Relaxed structures from a DFT study of Ag substituting for Ni at the Σ3 (112)[1-10] symmetric tilt grain boundary in CsCl-type NiAl

They can include metastable forms and reference structures, such as a clean host or a free molecule. Learned potentials proposed many of the starting structures, and made any amorphous part.

A periodic cell (AgAl64Ni63), relaxed in r2SCAN:
128
Lattice="11.455 0 0 0 11.455 0 0 0 11.455" pbc="T T T"
Ni 2.875 0 0
Ni 5.726 0 0.001
Ni 8.578 0.001 0.001
Ag 11.453 0 0.001
Ni 2.872 2.874 0.001
Ni 5.726 2.866 0.001
Ni 8.58 2.874 0.001
Ni 11.454 2.876 0.001
Ni 2.864 5.728 0.001
Ni 5.726 5.728 0.001
Ni 8.588 5.728 0.001
Ni 11.453 5.728 0.001
Ni 2.872 8.582 0.001
Ni 5.726 8.589 0.001
Ni 8.58 8.582 0.001
Ni 11.453 8.58 0.001
Al 4.301 1.435 1.436
Al 7.151 1.436 1.436
Al 1.434 4.303 1.436
Al 4.298 4.3 1.433
Al 7.154 4.3 1.433
Al 10.018 4.303 1.436
Al 1.434 7.154 1.436
Al 4.298 7.155 1.433
Al 7.154 7.155 1.433
Al 10.018 7.153 1.436
Al 4.301 10.02 1.436
Al 7.151 10.02 1.436
Al 1.492 1.493 1.494
Al 9.96 1.493 1.494
Al 1.492 9.962 1.494
Al 9.96 9.962 1.494
Ni 2.872 0 2.874
Ni 5.726 0.001 2.867
Ni 8.579 0.001 2.875
Ni 11.453 0 2.876
Ni 2.891 2.893 2.893
Ni 5.726 2.87 2.87
Ni 8.561 2.893 2.894
Ni 11.453 2.874 2.874
Ni 2.867 5.728 2.87
Ni 5.726 5.728 2.864
Ni 8.585 5.728 2.87
Ni 11.453 5.728 2.867
Ni 2.892 8.563 2.894
Ni 5.726 8.586 2.87
Ni 8.561 8.563 2.894
Ni 11.453 8.582 2.875
Al 1.434 1.435 4.303
Al 4.298 1.433 4.301
Al 7.153 1.433 4.301
Al 10.018 1.435 4.303
Al 1.43 4.3 4.301
Al 4.302 4.304 4.304
Al 7.15 4.304 4.304
Al 10.022 4.3 4.301
Al 1.431 7.156 4.301
Al 4.302 7.151 4.304
Al 7.15 7.151 4.304
Al 10.021 7.155 4.301
Al 1.434 10.02 4.303
Al 4.299 10.024 4.301
Al 7.153 10.023 4.301
Al 10.018 10.02 4.303
Ni 2.865 0.001 5.728
Ni 5.726 0.001 5.728
Ni 8.587 0 5.728
Ni 11.454 0 5.728
Ni 2.867 2.869 5.728
Ni 5.726 2.864 5.728
Ni 8.585 2.87 5.728
Ni 11.454 2.866 5.728
Ni 2.861 5.728 5.728
Ni 5.726 5.728 5.728
Ni 8.59 5.728 5.728
Ni 11.454 5.728 5.728
Ni 2.868 8.587 5.728
Ni 5.726 8.592 5.728
Ni 8.584 8.587 5.728
Ni 11.454 8.589 5.729
Al 1.434 1.435 7.154
Al 4.298 1.433 7.156
Al 7.153 1.433 7.156
Al 10.018 1.435 7.154
Al 1.431 4.3 7.156
Al 4.302 4.304 7.152
Al 7.15 4.304 7.152
Al 10.022 4.3 7.156
Al 1.431 7.155 7.156
Al 4.302 7.151 7.152
Al 7.15 7.151 7.152
Al 10.021 7.155 7.156
Al 1.434 10.02 7.154
Al 4.299 10.024 7.156
Al 7.153 10.023 7.156
Al 10.018 10.02 7.154
Ni 2.872 0 8.582
Ni 5.726 0.001 8.589
Ni 8.579 0 8.582
Ni 11.454 0 8.58
Ni 2.891 2.893 8.564
Ni 5.726 2.87 8.587
Ni 8.561 2.893 8.563
Ni 11.454 2.874 8.582
Ni -0.001 5.728 8.589
Ni 2.867 5.728 8.587
Ni 5.726 5.728 8.593
Ni 8.584 5.727 8.587
Ni 2.892 8.563 8.563
Ni 5.726 8.586 8.587
Ni 8.56 8.563 8.562
Ni 11.453 8.582 8.582
Al 4.301 1.435 10.021
Al 7.151 1.436 10.02
Al 1.492 1.493 9.963
Al 9.96 1.493 9.962
Al 1.433 4.303 10.021
Al 4.298 4.3 10.024
Al 7.154 4.3 10.024
Al 10.019 4.303 10.021
Al 1.434 7.154 10.021
Al 4.299 7.155 10.024
Al 7.154 7.155 10.024
Al 10.018 7.153 10.02
Al 1.492 9.962 9.962
Al 4.301 10.02 10.02
Al 7.151 10.02 10.021
Al 9.96 9.962 9.962

A periodic cell (AgAl88Ni87), relaxed in r2SCAN with the first 24 atoms held:
176
Lattice="8.0999 4.9602 0 -8.0999 4.9602 0 0 0 25.9508" pbc="T T T"
Al -1.013 0.835 0
Ni -5.063 3.319 0
Ni -1.013 3.319 0
Ni 3.037 3.319 0
Al -5.063 5.794 0
Al -1.012 5.795 0
Al 3.037 5.795 0
Ni -1.012 8.279 0
Al -3.038 2.48 1.306
Al 1.012 2.48 1.306
Ni -7.088 4.926 1.26
Ni -3.038 4.926 1.26
Ni 1.012 4.926 1.26
Ni 5.063 4.926 1.26
Al -3.037 7.44 1.306
Al 1.012 7.44 1.306
Al -3.038 2.48 24.645
Al 1.012 2.48 24.645
Al -3.037 7.44 24.645
Al 1.012 7.44 24.645
Ni -7.088 4.926 24.691
Ni -3.038 4.926 24.691
Ni 1.012 4.926 24.691
Ni 5.063 4.926 24.691
Ni -1.013 1.648 2.348
Al -5.063 4.142 2.379
Al -1.013 4.14 2.378
Al 3.038 4.141 2.379
Ni -5.063 6.611 2.35
Ni -1.013 6.609 2.352
Ni 3.037 6.611 2.351
Al -1.012 9.1 2.379
Al 1.012 0.836 3.554
Ni -3.039 3.334 3.575
Ni 1.014 3.334 3.575
Ni 5.062 3.333 3.578
Al -3.039 5.797 3.555
Al 1.013 5.797 3.556
Al 5.062 5.796 3.554
Ni 1.012 8.293 3.578
Al -1.013 2.498 4.706
Al 3.037 2.503 4.717
Ni -5.065 4.988 4.724
Ni -1.013 4.983 4.722
Ni 3.039 4.988 4.724
Ni 7.087 4.981 4.726
Al -1.013 7.459 4.716
Al 3.037 7.463 4.718
Ni 1.01 1.692 5.868
Al -3.04 4.166 5.896
Al 1.014 4.166 5.896
Al 5.06 4.164 5.9
Ni -3.039 6.653 5.873
Ni 1.012 6.653 5.873
Ni 5.063 6.652 5.868
Al 1.014 9.125 5.9
Al -1.013 0.846 7.049
Ni -1.013 3.31 7.047
Al -5.065 5.809 7.049
Al 3.039 5.809 7.049
Ni -5.059 3.323 7.08
Ni 3.033 3.323 7.08
Al -1.013 5.811 7.051
Ni -1.013 8.285 7.071
Al -3.031 2.511 8.231
Al 1.005 2.511 8.231
Ni -7.087 4.988 8.224
Ni -3.039 4.99 8.221
Ni 1.014 4.99 8.221
Ni 5.061 4.988 8.224
Al -3.039 7.473 8.233
Al 1.013 7.473 8.233
Al -1.013 4.144 9.338
Ni -1.013 1.666 9.379
Al -5.062 4.166 9.4
Al 3.036 4.166 9.4
Ni -5.091 6.639 9.37
Ni -1.013 6.637 9.386
Ni 3.065 6.638 9.37
Al -1.013 9.13 9.391
Al -3.11 5.844 10.532
Al 1.083 5.844 10.532
Al 1.013 0.85 10.578
Ni -3.038 3.345 10.617
Ni 1.012 3.345 10.617
Ni 5.049 3.347 10.608
Al 5.06 5.81 10.578
Ni 1.025 8.308 10.609
Al -1.014 2.433 11.661
Al 3.028 2.508 11.666
Ni -5.069 5.02 11.714
Ni 3.043 5.02 11.715
Ni 7.087 5.028 11.707
Al 3.045 7.468 11.666
Al -1.013 7.592 11.66
Ag -1.013 5.055 11.811
Ni 1.008 1.646 12.973
Al -3.134 4.104 13.038
Al 1.107 4.104 13.038
Al 5.057 4.136 12.977
Ni -3.076 6.616 12.974
Ni 1.047 6.616 12.974
Ni 5.062 6.606 12.974
Al 1.016 9.096 12.977
Ni 7.086 4.979 14.229
Al -1.014 2.472 14.288
Al 3.036 2.475 14.294
Ni -5.088 4.998 14.257
Ni 3.061 4.998 14.258
Al -1.014 7.408 14.28
Al 3.036 7.435 14.294
Ni -1.014 4.95 14.368
Ni 5.064 3.312 15.327
Ni 1.008 8.272 15.327
Al 0.999 0.821 15.37
Ni -3.037 3.305 15.364
Ni 1.009 3.305 15.365
Al -3.051 5.783 15.375
Al 1.023 5.783 15.374
Al 5.074 5.781 15.37
Al -5.069 4.129 16.55
Al 3.042 4.129 16.55
Al -1.014 9.081 16.536
Ni -1.014 1.623 16.573
Al -1.014 4.113 16.593
Ni -5.075 6.594 16.568
Ni -1.014 6.588 16.57
Ni 3.048 6.594 16.567
Al -3.037 2.467 17.723
Al 1.01 2.467 17.723
Ni -7.095 4.943 17.718
Ni -3.047 4.947 17.729
Ni 1.021 4.947 17.728
Ni 5.068 4.943 17.718
Al -3.041 7.429 17.705
Al 1.014 7.429 17.705
Al -1.013 0.81 18.898
Ni -5.066 3.287 18.867
Ni -1.013 3.28 18.89
Ni 3.039 3.287 18.867
Al -5.069 5.775 18.896
Al -1.013 5.773 18.898
Al 3.043 5.775 18.895
Ni -1.013 8.242 18.856
Al 5.064 4.136 20.046
Al 1.009 9.096 20.046
Ni 1.009 1.664 20.082
Al -3.042 4.137 20.052
Al 1.015 4.137 20.051
Ni -3.041 6.624 20.072
Ni 1.014 6.624 20.072
Ni 5.064 6.624 20.082
Al -1.013 2.479 21.241
Al 3.037 2.482 21.232
Ni -5.067 4.967 21.222
Ni -1.014 4.965 21.224
Ni 3.04 4.967 21.222
Ni 7.086 4.964 21.224
Al -1.013 7.441 21.227
Al 3.036 7.442 21.232
Al 1.011 0.824 22.396
Ni -3.04 3.322 22.375
Ni 1.014 3.322 22.375
Ni 5.063 3.321 22.371
Al -3.039 5.785 22.393
Al 1.013 5.785 22.393
Al 5.062 5.784 22.396
Ni 1.011 8.281 22.371
Ni -1.013 1.643 23.605
Al -5.064 4.135 23.57
Al -1.013 4.135 23.571
Al 3.038 4.135 23.57
Ni -5.063 6.605 23.601
Ni -1.013 6.604 23.598
Ni 3.037 6.605 23.6
Al -1.013 9.094 23.57

A periodic cell (AgAl88Ni87), relaxed in r2SCAN with the first 24 atoms held:
176
Lattice="8.0999 4.9602 0 -8.0999 4.9602 0 0 0 25.9508" pbc="T T T"
Al -1.013 0.835 0
Ni -5.063 3.319 0
Ni -1.013 3.319 0
Ni 3.037 3.319 0
Al -5.063 5.794 0
Al -1.012 5.795 0
Al 3.037 5.795 0
Ni -1.012 8.279 0
Al -3.038 2.48 1.306
Al 1.012 2.48 1.306
Ni -7.088 4.926 1.26
Ni -3.038 4.926 1.26
Ni 1.012 4.926 1.26
Ni 5.063 4.926 1.26
Al -3.037 7.44 1.306
Al 1.012 7.44 1.306
Al -3.038 2.48 24.645
Al 1.012 2.48 24.645
Al -3.037 7.44 24.645
Al 1.012 7.44 24.645
Ni -7.088 4.926 24.691
Ni -3.038 4.926 24.691
Ni 1.012 4.926 24.691
Ni 5.063 4.926 24.691
Ni -1.014 1.647 2.348
Ni 3.037 6.608 2.348
Al -5.064 4.139 2.377
Al -1.012 4.138 2.377
Al 3.038 4.138 2.38
Ni -5.064 6.608 2.35
Ni -1.013 6.608 2.351
Al -1.013 9.098 2.38
Al 1.01 0.833 3.555
Ni -3.038 3.327 3.571
Ni 1.012 3.331 3.577
Ni 5.062 3.327 3.58
Al -3.038 5.792 3.553
Al 1.014 5.793 3.555
Al 5.062 5.79 3.554
Ni 1.012 8.291 3.577
Al -1.014 2.493 4.713
Al 3.035 2.494 4.719
Ni -5.067 4.979 4.72
Ni -1.01 4.979 4.72
Ni 3.038 4.978 4.727
Ni 7.086 4.978 4.727
Al -1.011 7.455 4.719
Al 3.038 7.453 4.713
Ni 1.007 1.683 5.872
Al -3.038 4.148 5.881
Al 1.013 4.155 5.901
Al 5.062 4.15 5.902
Ni -3.038 6.638 5.869
Ni 1.017 6.644 5.872
Ni 5.062 6.636 5.87
Al 1.011 9.115 5.901
Al -5.068 5.796 7.046
Al -1.008 5.796 7.045
Al -1.013 0.834 7.055
Ni -5.059 3.305 7.071
Ni -1.016 3.306 7.071
Ni 3.034 3.307 7.085
Al 3.037 5.794 7.054
Ni -1.01 8.268 7.085
Al -3.038 2.488 8.232
Al 1.006 2.495 8.235
Ni -7.087 4.972 8.228
Ni -3.038 4.959 8.174
Ni 1.011 4.972 8.228
Ni 5.062 4.971 8.226
Al -3.038 7.456 8.232
Al 1.018 7.455 8.234
Ni -1.019 1.655 9.386
Al -5.054 4.15 9.386
Al -1.022 4.15 9.386
Al 3.037 4.154 9.401
Ni -5.071 6.617 9.375
Ni -1.006 6.617 9.374
Ni 3.042 6.615 9.386
Al -1.013 9.114 9.401
Al -3.038 5.771 10.474
Al 1.008 0.846 10.577
Ni -3.038 3.319 10.605
Ni 0.976 3.35 10.595
Ni 5.062 3.319 10.623
Al 1.016 5.806 10.577
Al 5.062 5.791 10.579
Ni 1.048 8.31 10.594
Al 2.958 2.529 11.63
Al -0.934 7.489 11.63
Al -1.017 2.495 11.664
Ni -5.057 5.011 11.685
Ni -1.018 5.011 11.685
Ni 3.03 5.011 11.71
Ni 7.094 5.011 11.71
Al 3.04 7.455 11.664
Ni 0.998 1.659 12.974
Al -3.039 4.03 12.975
Al 0.988 4.15 12.975
Al 5.062 4.214 12.975
Ag -3.039 6.567 12.974
Ni 1.022 6.619 12.974
Ni 5.06 6.605 12.973
Al 1.036 9.111 12.975
Ni 3.029 5.008 14.238
Ni 7.093 5.008 14.238
Al -1.018 2.493 14.286
Al 2.957 2.526 14.32
Ni -5.058 5.009 14.263
Ni -1.02 5.009 14.263
Al -0.935 7.487 14.32
Al 3.039 7.453 14.286
Ni -3.039 3.318 15.345
Ni 5.061 3.317 15.327
Al 1.007 0.845 15.372
Ni 0.975 3.348 15.356
Al 1.015 5.805 15.372
Al 5.061 5.79 15.37
Ni 1.047 8.309 15.355
Al -3.039 5.769 15.476
Al 3.036 4.153 16.549
Al -1.014 9.113 16.548
Ni -1.02 1.654 16.564
Al -5.055 4.149 16.564
Al -1.023 4.149 16.564
Ni -5.072 6.616 16.576
Ni -1.006 6.617 16.576
Ni 3.042 6.614 16.564
Al -3.039 2.488 17.718
Al 1.005 2.494 17.715
Ni -7.087 4.971 17.723
Ni 1.011 4.971 17.723
Ni 5.062 4.971 17.724
Al -3.039 7.455 17.718
Al 1.018 7.454 17.715
Ni -3.038 4.958 17.776
Al -1.014 0.833 18.895
Ni -5.06 3.305 18.88
Ni -1.017 3.305 18.88
Ni 3.034 3.306 18.866
Al -5.069 5.796 18.904
Al -1.009 5.796 18.904
Al 3.037 5.793 18.895
Ni -1.01 8.267 18.866
Al 5.061 4.149 20.048
Al 1.012 4.153 20.049
Al 1.011 9.114 20.049
Ni 1.006 1.682 20.078
Al -3.039 4.147 20.07
Ni -3.039 6.637 20.081
Ni 1.016 6.642 20.077
Ni 5.061 6.635 20.08
Al -1.014 2.492 21.237
Al 3.035 2.493 21.232
Ni -5.067 4.978 21.23
Ni -1.01 4.978 21.23
Ni 3.038 4.977 21.223
Ni 7.085 4.977 21.222
Al -1.012 7.453 21.232
Al 3.037 7.452 21.237
Al 1.01 0.832 22.396
Ni -3.038 3.325 22.379
Ni 1.012 3.329 22.373
Ni 5.062 3.326 22.371
Al -3.038 5.791 22.398
Al 1.014 5.793 22.395
Al 5.062 5.789 22.396
Ni 1.012 8.29 22.373
Ni -1.013 1.647 23.602
Al -5.064 4.138 23.573
Al -1.013 4.138 23.573
Al 3.037 4.138 23.57
Ni -5.063 6.608 23.6
Ni -1.012 6.607 23.6
Ni 3.038 6.607 23.602
Al -1.013 9.098 23.57

A periodic cell (AgAl88Ni87), relaxed in r2SCAN with the first 24 atoms held:
176
Lattice="8.0999 4.9602 0 -8.0999 4.9602 0 0 0 25.9508" pbc="T T T"
Al -1.013 0.835 0
Ni -5.063 3.319 0
Ni -1.013 3.319 0
Ni 3.037 3.319 0
Al -5.063 5.794 0
Al -1.012 5.795 0
Al 3.037 5.795 0
Ni -1.012 8.279 0
Al -3.038 2.48 1.306
Al 1.012 2.48 1.306
Ni -7.088 4.926 1.26
Ni -3.038 4.926 1.26
Ni 1.012 4.926 1.26
Ni 5.063 4.926 1.26
Al -3.037 7.44 1.306
Al 1.012 7.44 1.306
Al -3.038 2.48 24.645
Al 1.012 2.48 24.645
Al -3.037 7.44 24.645
Al 1.012 7.44 24.645
Ni -7.088 4.926 24.691
Ni -3.038 4.926 24.691
Ni 1.012 4.926 24.691
Ni 5.063 4.926 24.691
Ni -5.065 6.606 2.347
Ni -1.012 6.606 2.348
Ni -1.014 1.646 2.352
Al -5.063 4.136 2.378
Al -1.013 4.136 2.378
Al 3.037 4.138 2.38
Ni 3.037 6.606 2.351
Al -1.012 9.098 2.381
Al -3.038 5.786 3.543
Al 1.011 0.831 3.556
Ni -3.038 3.322 3.578
Ni 1.009 3.328 3.578
Ni 5.062 3.325 3.576
Al 1.012 5.791 3.557
Al 5.062 5.788 3.557
Ni 1.016 8.288 3.578
Al -1.013 2.491 4.72
Al 3.033 2.493 4.714
Ni -5.061 4.975 4.72
Ni -1.016 4.975 4.72
Ni 3.036 4.976 4.729
Ni 7.088 4.977 4.729
Al -1.009 7.453 4.714
Al 3.036 7.45 4.72
Ni -3.038 6.627 5.835
Ni 1.013 1.679 5.876
Al -3.038 4.146 5.9
Al 1.007 4.15 5.899
Al 5.062 4.15 5.9
Ni 1.01 6.639 5.876
Ni 5.061 6.639 5.873
Al 1.017 9.11 5.898
Al -5.055 5.79 7.048
Al -1.021 5.79 7.048
Al -1.013 0.831 7.057
Ni -5.058 3.302 7.085
Ni -1.018 3.302 7.086
Ni 3.03 3.305 7.08
Al 3.036 5.791 7.057
Ni -1.005 8.265 7.08
Al -3.038 2.48 8.243
Al 1.007 2.484 8.242
Ni -7.058 4.973 8.211
Ni -3.038 4.951 8.229
Ni 0.983 4.973 8.211
Ni 5.062 4.958 8.232
Al -3.038 7.412 8.156
Al 1.017 7.444 8.242
Ni -1.011 1.643 9.395
Al -5.061 4.132 9.407
Al -1.014 4.132 9.407
Al 2.955 4.162 9.373
Ni -5.069 6.596 9.391
Ni -1.008 6.596 9.392
Ni 3.033 6.603 9.395
Al -0.931 9.122 9.372
Al 1.008 0.818 10.591
Ni -3.038 3.309 10.638
Ni 0.995 3.312 10.626
Ag 5.062 3.312 10.645
Al -3.038 5.697 10.593
Al 1.015 5.778 10.591
Al 5.062 5.871 10.596
Ni 1.03 8.272 10.626
Al 2.936 2.422 11.725
Al -1.011 2.471 11.685
Ni -5.067 4.968 11.713
Ni -1.008 4.968 11.713
Ni 3.03 4.987 11.727
Ni 7.094 4.986 11.727
Al -0.914 7.383 11.725
Al 3.035 7.431 11.685
Ni 0.98 1.641 13.013
Al -3.038 4.139 12.993
Al 1.008 4.133 12.991
Ni -3.041 6.611 13
Ni 1.04 6.601 13.013
Ni 5.06 6.619 12.991
Al 1.015 9.094 12.99
Al 5.062 4.169 13.097
Ni -5.064 5.032 14.243
Ni -1.014 5.032 14.243
Al -1.02 2.516 14.3
Al 3.039 2.519 14.312
Ni 3.023 5.033 14.256
Ni 7.099 5.033 14.256
Al -1.018 7.479 14.312
Al 3.041 7.476 14.3
Ni -3.039 3.341 15.348
Ni 1.006 3.342 15.349
Ni 1.015 8.303 15.349
Al 1.016 0.851 15.386
Ni 5.061 3.335 15.388
Al -3.039 5.807 15.379
Al 1.006 5.811 15.386
Al 5.061 5.814 15.388
Ni -1.012 1.666 16.575
Al -5.062 4.161 16.551
Al -1.015 4.161 16.551
Al 3.031 4.163 16.559
Ni -5.062 6.623 16.577
Ni -1.017 6.622 16.577
Ni 3.033 6.627 16.575
Al -1.009 9.123 16.559
Al -3.039 2.498 17.716
Al 1.012 2.5 17.718
Ni -7.084 4.977 17.729
Ni -3.038 4.972 17.728
Ni 1.007 4.977 17.729
Ni 5.062 4.974 17.731
Al -3.039 7.455 17.73
Al 1.011 7.461 17.718
Al -1.012 0.839 18.9
Ni -5.063 3.312 18.87
Ni -1.014 3.312 18.87
Ni 3.034 3.312 18.877
Al -5.062 5.799 18.902
Al -1.015 5.799 18.902
Al 3.035 5.8 18.9
Ni -1.011 8.272 18.877
Ni 1.012 1.685 20.079
Al -3.039 4.155 20.052
Al 1.01 4.157 20.052
Al 5.061 4.156 20.053
Ni -3.039 6.643 20.084
Ni 1.01 6.646 20.079
Ni 5.061 6.643 20.077
Al 1.013 9.117 20.052
Al -1.014 2.496 21.233
Al 3.036 2.496 21.236
Ni -5.063 4.98 21.226
Ni -1.015 4.981 21.226
Ni 3.035 4.981 21.225
Ni 7.087 4.981 21.225
Al -1.013 7.456 21.236
Al 3.037 7.456 21.233
Al 1.012 0.834 22.396
Ni -3.038 3.33 22.374
Ni 1.011 3.331 22.374
Ni 5.062 3.33 22.375
Al -3.038 5.793 22.398
Al 1.012 5.794 22.396
Al 5.062 5.794 22.395
Ni 1.013 8.291 22.374
Ni -1.013 1.648 23.6
Al -5.063 4.139 23.571
Al -1.013 4.139 23.571
Al 3.037 4.14 23.572
Ni -5.063 6.609 23.602
Ni -1.013 6.608 23.601
Ni 3.037 6.609 23.6
Al -1.013 9.1 23.571

A periodic cell (AgAl88Ni87), relaxed in r2SCAN with the first 24 atoms held:
176
Lattice="8.0999 4.9602 0 -8.0999 4.9602 0 0 0 25.9508" pbc="T T T"
Al -1.013 0.835 0
Ni -5.063 3.319 0
Ni -1.013 3.319 0
Ni 3.037 3.319 0
Al -5.063 5.794 0
Al -1.012 5.795 0
Al 3.037 5.795 0
Ni -1.012 8.279 0
Al -3.038 2.48 1.306
Al 1.012 2.48 1.306
Ni -7.088 4.926 1.26
Ni -3.038 4.926 1.26
Ni 1.012 4.926 1.26
Ni 5.063 4.926 1.26
Al -3.037 7.44 1.306
Al 1.012 7.44 1.306
Al -3.038 2.48 24.645
Al 1.012 2.48 24.645
Al -3.037 7.44 24.645
Al 1.012 7.44 24.645
Ni -7.088 4.926 24.691
Ni -3.038 4.926 24.691
Ni 1.012 4.926 24.691
Ni 5.063 4.926 24.691
Ni -1.013 6.605 2.348
Ni -1.013 1.643 2.352
Al -5.063 4.142 2.38
Al -1.013 4.134 2.365
Al 3.037 4.142 2.38
Ni -5.066 6.611 2.351
Ni 3.039 6.611 2.352
Al -1.013 9.098 2.38
Al 1.012 0.836 3.557
Ni -3.035 3.332 3.574
Ni 1.009 3.333 3.574
Ni 5.06 3.335 3.579
Al -3.043 5.798 3.551
Al 1.017 5.798 3.551
Al 5.061 5.796 3.557
Ni 1.015 8.295 3.58
Al -1.013 2.496 4.718
Al 3.032 2.502 4.715
Ni -5.061 4.988 4.728
Ni -1.013 4.973 4.677
Ni 3.035 4.988 4.728
Ni 7.087 4.987 4.725
Al -1.013 7.462 4.713
Al 3.042 7.462 4.715
Ni 1.008 1.691 5.878
Al -3.03 4.162 5.895
Al 1.004 4.162 5.895
Al 5.06 4.165 5.902
Ni -3.046 6.654 5.867
Ni 1.02 6.654 5.866
Ni 5.065 6.651 5.878
Al 1.013 9.125 5.902
Al -1.013 5.767 6.96
Al -1.013 0.837 7.059
Ni -5.03 3.328 7.066
Ni -1.013 3.304 7.088
Ni 3.004 3.329 7.066
Al -5.067 5.803 7.059
Al 3.041 5.803 7.059
Ni -1.013 8.274 7.08
Al -3.039 2.491 8.249
Al 1.013 2.491 8.249
Ni -7.083 4.975 8.238
Ni -3.046 4.966 8.231
Ni 1.02 4.966 8.231
Ni 5.057 4.975 8.238
Al -3.122 7.486 8.2
Al 1.096 7.486 8.2
Ni -1.013 1.65 9.403
Al -5.062 4.143 9.421
Al -1.013 4.055 9.42
Al 3.037 4.143 9.421
Ni -5.072 6.604 9.404
Ag -1.013 6.607 9.395
Ni 3.045 6.604 9.404
Al -1.013 9.187 9.421
Al 1.012 0.831 10.602
Ni -3.042 3.314 10.637
Ni 1.017 3.314 10.637
Ni 5.059 3.321 10.644
Al 5.062 5.792 10.602
Ni 1.016 8.281 10.644
Al -3.114 5.759 10.656
Al 1.088 5.759 10.656
Al -1.013 2.49 11.691
Al 3.034 2.482 11.689
Ni -5.097 4.983 11.749
Ni -1.013 4.997 11.731
Ni 3.071 4.983 11.749
Ni 7.087 5.015 11.731
Al 3.04 7.442 11.688
Al -1.013 7.495 11.787
Ni 1.008 1.65 12.989
Al -3.039 4.131 12.998
Al 1.013 4.131 12.998
Al 5.064 4.135 13.004
Ni -3.039 6.61 13.007
Ni 1.009 6.61 13.007
Ni 5.062 6.61 12.989
Al 1.01 9.095 13.004
Al -1.014 2.488 14.298
Al 3.033 2.496 14.299
Ni -5.06 5.011 14.258
Ni -1.014 5.005 14.253
Ni 3.032 5.011 14.258
Ni 7.086 4.998 14.252
Al -1.014 7.445 14.348
Al 3.038 7.456 14.299
Ni -3.037 3.323 15.348
Ni 1.008 3.323 15.348
Al 1.011 0.834 15.376
Ni 5.054 3.325 15.356
Al -3.039 5.793 15.383
Al 1.011 5.793 15.383
Al 5.062 5.794 15.376
Ni 1.017 8.286 15.356
Ni -1.014 1.646 16.573
Al -5.061 4.145 16.554
Al -1.014 4.14 16.554
Al 3.034 4.145 16.554
Ni -5.064 6.609 16.573
Ni -1.014 6.598 16.594
Ni 3.037 6.609 16.573
Al -1.014 9.104 16.559
Al -3.038 2.483 17.716
Al 1.011 2.483 17.716
Ni -7.087 4.961 17.725
Ni -3.037 4.959 17.728
Ni 1.01 4.959 17.728
Ni 5.061 4.96 17.725
Al -3.04 7.444 17.72
Al 1.013 7.444 17.72
Al -1.013 0.826 18.898
Ni -5.061 3.299 18.871
Ni -1.013 3.297 18.873
Ni 3.034 3.299 18.871
Al -5.063 5.787 18.899
Al -1.014 5.784 18.907
Al 3.036 5.787 18.899
Ni -1.013 8.257 18.875
Ni 1.011 1.674 20.078
Al -3.038 4.146 20.052
Al 1.011 4.146 20.052
Al 5.06 4.147 20.05
Ni -3.04 6.635 20.081
Ni 1.013 6.635 20.081
Ni 5.062 6.634 20.078
Al 1.013 9.107 20.05
Al -1.013 2.488 21.234
Al 3.036 2.489 21.234
Ni -5.063 4.974 21.225
Ni -1.014 4.971 21.228
Ni 3.036 4.974 21.225
Ni 7.086 4.972 21.223
Al -1.013 7.448 21.235
Al 3.038 7.449 21.234
Al 1.012 0.829 22.395
Ni -3.038 3.326 22.375
Ni 1.012 3.326 22.375
Ni 5.062 3.326 22.374
Al -3.038 5.789 22.397
Al 1.012 5.789 22.397
Al 5.062 5.789 22.395
Ni 1.013 8.286 22.374
Ni -1.013 1.646 23.601
Al -5.063 4.137 23.571
Al -1.013 4.136 23.572
Al 3.037 4.137 23.571
Ni -5.063 6.607 23.601
Ni -1.013 6.606 23.602
Ni 3.038 6.607 23.601
Al -1.013 9.097 23.571
